Relaxed structures: F-43m GaAs(100) on P4/nmm CaHI(001)

2 cells of GaAs(100) on 2 of CaHI(001), with [001] along [110]; the film is strained by +0.4% and +0.4% in the plane and −0.4% along its normal. The learned potential PET-MAD placed the film on the substrate, for up to three pairs of terminations. DFT then relaxed up to 6 Å on each side of the interface, with the rest of the substrate held and the rest of the film rigid, and the same atoms of each slab alone.

The interface (16 As, 12 Ca, 16 Ga, 12 H and 12 I atoms), relaxed in r2SCAN+rVV10:
68
Lattice="4.0116 4.0116 0 -4.0116 4.0116 0 0 0 60.48" pbc="T T F"
I -2.003 4.011 7.214
I 2.009 4.011 7.214
Ca 0.002 2.004 8.807
Ca 0.002 6.016 8.807
H 2.004 2.005 10.019
H -4.01 4.011 10.02
H 0.002 4.011 10.02
H 2.004 6.017 10.019
Ca -2.006 4.012 11.231
Ca 2.006 4.012 11.231
I 0 2.006 12.803
I 0 6.017 12.803
I -2.006 4.012 15.988
I 2.006 4.012 15.988
Ca 0 2.006 17.56
Ca 0 6.017 17.56
H 0 0 18.775
H -2.006 2.006 18.775
H 2.006 2.006 18.775
H 0 4.012 18.775
Ca -2.006 4.012 19.989
Ca 2.006 4.012 19.989
I 0 2.006 21.561
I 0 6.017 21.561
I -2.006 4.012 24.746
I 2.006 4.012 24.746
Ca -0.003 2.006 26.308
Ca -0.003 6.017 26.308
H 2.002 2.006 27.505
H -0.003 4.011 27.512
H 4.008 4.012 27.512
H 2.002 6.017 27.52
Ca -2.01 4.017 28.719
Ca 2.002 4.006 28.719
I -0.002 2.005 30.262
I -0.007 6.017 30.262
Ga 1.995 2.003 33.052
As -2.017 3.726 33.271
As 1.995 4.292 33.27
Ga -0.011 4.008 34.767
Ga 4 4.009 34.767
As -0.007 2.003 36.192
As -0.016 6.014 36.192
Ga 1.994 2.003 37.599
Ga 1.994 6.015 37.592
As -2.017 4.009 39.001
As 1.994 4.009 39.001
Ga -0.011 4.009 40.408
Ga 4 4.009 40.408
As -0.012 2.003 41.815
As -0.012 6.015 41.815
Ga 1.994 2.003 43.221
Ga 1.994 6.015 43.221
As -2.017 4.009 44.628
As 1.994 4.009 44.628
Ga -0.011 4.009 46.035
Ga 4 4.009 46.035
As -0.012 2.003 47.442
As -0.012 6.015 47.442
Ga 1.994 2.003 48.848
Ga 1.994 6.015 48.848
As -2.017 4.008 50.247
As 1.995 4.011 50.246
Ga -0.011 4.012 51.687
Ga 4 4.009 51.687
As 0.272 2.005 53.189
As -0.292 6.018 53.187
Ga 1.996 6.017 53.284

The strained slab of F-43m GaAs(100) alone (16 As and 16 Ga atoms), relaxed in r2SCAN+rVV10:
32
Lattice="4.0116 4.0116 0 -4.0116 4.0116 0 0 0 33.6" pbc="T T F"
Ga 1.989 2.004 6.691
As -2.022 3.731 6.825
As 1.989 4.289 6.823
Ga -0.016 4.01 8.337
Ga 3.994 4.009 8.337
As -0.016 2.004 9.766
As -0.017 6.015 9.767
Ga 1.99 2.004 11.171
Ga 1.99 6.016 11.17
As -2.022 4.01 12.577
As 1.99 4.01 12.577
Ga -0.016 4.01 13.984
Ga 3.995 4.01 13.984
As -0.016 2.004 15.391
As -0.016 6.016 15.391
Ga 1.99 2.004 16.797
Ga 1.99 6.016 16.797
As -2.022 4.01 18.204
As 1.99 4.01 18.204
Ga -0.016 4.01 19.611
Ga 3.995 4.01 19.611
As -0.016 2.004 21.018
As -0.016 6.016 21.018
Ga 1.99 2.004 22.424
Ga 1.99 6.016 22.424
As -2.021 4.008 23.823
As 1.99 4.011 23.822
Ga -0.015 4.012 25.263
Ga 3.995 4.01 25.263
As 0.267 2.005 26.765
As -0.297 6.019 26.763
Ga 1.991 6.018 26.86

The interface (16 As, 12 Ca, 16 Ga, 12 H and 12 I atoms), relaxed in r2SCAN+rVV10:
68
Lattice="4.0116 4.0116 0 -4.0116 4.0116 0 0 0 64" pbc="T T F"
I -2.003 4.011 7.483
I 2.009 4.011 7.483
Ca 0.002 2.004 9.076
Ca 0.002 6.016 9.076
H 2.004 2.005 10.289
H -4.01 4.011 10.289
H 0.002 4.011 10.289
H 2.004 6.017 10.289
Ca -2.006 4.012 11.5
Ca 2.006 4.012 11.5
I 0 2.006 13.072
I 0 6.017 13.072
I -2.006 4.012 16.257
I 2.006 4.012 16.257
Ca 0 2.006 17.829
Ca 0 6.017 17.829
H 0 0 19.044
H -2.006 2.006 19.044
H 2.006 2.006 19.044
H 0 4.012 19.044
Ca -2.006 4.012 20.258
Ca 2.006 4.012 20.258
I 0 2.006 21.83
I 0 6.017 21.83
I -2.006 4.012 25.015
I 2.006 4.012 25.015
Ca 0.003 2.006 26.577
Ca 0.002 6.018 26.577
H -2.002 2.006 27.786
H -4.008 4.012 27.787
H 0.004 4.012 27.786
H -2.002 6.018 27.786
Ca -2.001 4.012 28.984
Ca 2.011 4.012 28.987
I 0.008 2.008 30.564
I 0.008 6.017 30.564
As 2.057 4.007 33.398
Ga 0.566 4.031 35.177
Ga 3.549 4.03 35.176
As 0.052 2.025 36.501
As 0.057 6.037 36.502
Ga -1.951 2.043 37.931
Ga -1.951 6.019 37.927
As -1.951 4.033 39.344
As 2.06 4.031 39.329
Ga -3.957 4.033 40.739
Ga 0.055 4.033 40.739
As 0.055 2.027 42.146
As 0.055 6.039 42.146
Ga -1.951 2.027 43.553
Ga -1.951 6.039 43.553
As -1.951 4.033 44.959
As 2.061 4.033 44.959
Ga -3.957 4.033 46.366
Ga 0.055 4.033 46.366
As 0.055 2.027 47.773
As 0.055 6.039 47.773
Ga -1.951 2.027 49.179
Ga -1.951 6.039 49.179
As -1.951 4.033 50.586
As 2.061 4.033 50.586
Ga -3.979 4.036 51.998
Ga 0.076 4.036 51.993
As 0.049 2.032 53.425
As 0.051 6.039 53.423
Ga -1.957 2.53 54.742
Ga -1.955 5.537 54.737
As -1.989 4.038 56.522

The strained slab of F-43m GaAs(100) alone (16 As and 16 Ga atoms), relaxed in r2SCAN+rVV10:
32
Lattice="4.0116 4.0116 0 -4.0116 4.0116 0 0 0 38.4" pbc="T T F"
As 2.065 3.979 7.632
Ga 0.582 4.037 9.416
Ga 3.548 4.037 9.417
As 0.054 2.031 10.742
As 0.065 6.043 10.743
Ga -1.946 2.047 12.176
Ga -1.946 6.019 12.166
As -1.946 4.036 13.588
As 2.065 4.032 13.57
Ga -3.952 4.035 14.982
Ga 0.059 4.035 14.982
As 0.059 2.03 16.389
As 0.059 6.041 16.389
Ga -1.947 2.03 17.796
Ga -1.947 6.041 17.796
As -1.947 4.035 19.203
As 2.065 4.035 19.203
Ga -3.952 4.035 20.61
Ga 0.059 4.035 20.61
As 0.059 2.03 22.016
As 0.059 6.041 22.016
Ga -1.947 2.03 23.423
Ga -1.947 6.041 23.423
As -1.947 4.035 24.83
As 2.065 4.035 24.83
Ga -3.974 4.039 26.242
Ga 0.08 4.038 26.237
As 0.053 2.035 27.669
As 0.056 6.042 27.666
Ga -1.952 2.533 28.985
Ga -1.95 5.539 28.98
As -1.984 4.04 30.766
